Relaxed structures from a DFT study of AlCl3 adsorbed on bare β-Si3N4(0001)

They can include metastable forms and reference structures, such as a clean host or a free molecule. Learned potentials proposed many of the starting structures, and made any amorphous part.

A slab (AlCl3H18N60Si45), relaxed in r2SCAN+rVV10 with the first 60 atoms held:
127
Lattice="13.1581 0 0 -6.5791 11.3953 0 0 0 28" pbc="T T F"
H 10.907 0.976 5
H 6.859 1.361 5
H 1.971 1.461 5
H 4.328 4.775 5
H 0.28 5.159 5
H 8.55 5.26 5
H -2.251 8.573 5
H 6.859 8.957 5
H 1.971 9.058 5
H 4.546 1.866 5.36
H -0.657 2.727 5.36
H 9.268 3.005 5.359
H -2.033 5.664 5.36
H 5.922 6.525 5.36
H 2.689 6.803 5.359
H 4.546 9.463 5.36
H -0.657 10.323 5.36
H -3.89 10.602 5.359
N 8.772 0 6.197
Si 10.487 0.212 6.197
Si 7.731 1.379 6.197
Si 1.52 2.207 6.197
N -0.203 2.392 6.197
N 4.609 2.426 6.197
N 8.752 2.779 6.197
N 2.193 3.798 6.197
Si 3.908 4.011 6.197
Si 1.152 5.177 6.197
Si 8.099 6.006 6.197
N -1.97 6.225 6.197
N 6.376 6.191 6.197
N 2.173 6.577 6.197
N -4.386 7.597 6.197
Si -2.672 7.809 6.197
Si 7.731 8.975 6.197
Si 1.52 9.804 6.197
N -0.203 9.989 6.197
N 4.609 10.023 6.197
N -4.406 10.375 6.197
N 4.386 0 7.649
N 10.985 1.02 7.649
N 1.97 1.372 7.649
N 6.782 1.406 7.649
Si 5.059 1.591 7.649
Si -1.152 2.42 7.649
Si 9.251 3.586 7.649
N -2.193 3.799 7.649
N 4.406 4.818 7.649
N 0.203 5.205 7.649
N 8.549 5.171 7.649
Si -1.52 5.389 7.649
Si 5.427 6.218 7.649
Si 2.672 7.384 7.649
N 4.386 7.597 7.649
N -2.173 8.617 7.649
N 1.97 8.969 7.649
N 6.782 9.003 7.649
Si 5.059 9.188 7.649
Si -1.152 10.017 7.649
Si -3.908 11.183 7.649
N 8.75 0.01 9.097
Si 10.472 0.212 9.095
Si 7.731 1.412 9.076
Si 1.526 2.22 9.095
N -0.21 2.352 9.104
N 4.652 2.416 9.114
N 8.74 2.821 9.114
N 2.213 3.812 9.097
Si 3.936 3.994 9.076
Si 1.181 5.199 9.063
Si 8.07 5.99 9.076
N -1.919 6.21 9.12
N 6.345 6.158 9.114
N 2.161 6.629 9.12
N 8.774 7.573 9.097
Si -2.667 7.773 9.063
Si 7.738 8.963 9.095
Si 1.486 9.819 9.063
N -0.242 9.952 9.12
N 4.647 10.038 9.104
N -4.438 10.401 9.104
N 10.803 1.104 10.54
N 6.768 1.302 10.537
N 2.134 1.488 10.54
N 4.322 4.882 10.537
N 0.248 5.086 10.534
N 8.646 5.211 10.537
N -2.299 8.637 10.534
N 6.8 8.803 10.54
N 2.05 9.068 10.533
Si 5.032 1.573 10.645
Si -1.151 2.355 10.591
Si 9.28 3.572 10.645
Si -1.473 5.37 10.639
Si 5.425 6.251 10.645
Si 2.665 7.435 10.639
Si 5.115 9.222 10.591
Si -1.193 9.986 10.639
Si -3.965 11.214 10.591
N -2.139 3.772 10.669
N 4.381 7.657 10.669
N -2.243 11.361 10.669
Si 7.908 1.431 11.781
Si 3.864 3.83 11.781
Si 1.383 5.307 11.765
Si 7.964 6.134 11.781
Si -2.675 7.544 11.765
Si 1.291 9.94 11.764
N -0.102 1.869 11.878
N 5.011 10.373 11.878
N -4.91 10.55 11.878
Si 10.451 0.229 12.011
Si 1.551 2.23 12.01
N 4.627 2.445 12.022
N 8.727 2.784 12.022
N -1.851 6.203 12.043
N 6.383 6.166 12.022
N 2.132 6.691 12.043
Si 7.734 8.937 12.01
N -0.281 9.896 12.043
Al -0.001 0 12.241
N 2.178 3.861 12.202
N -4.325 7.578 12.202
N 2.145 11.352 12.202
Cl 10.967 1.058 13.843
Cl 2.012 1.368 13.843
Cl 6.757 8.969 13.842
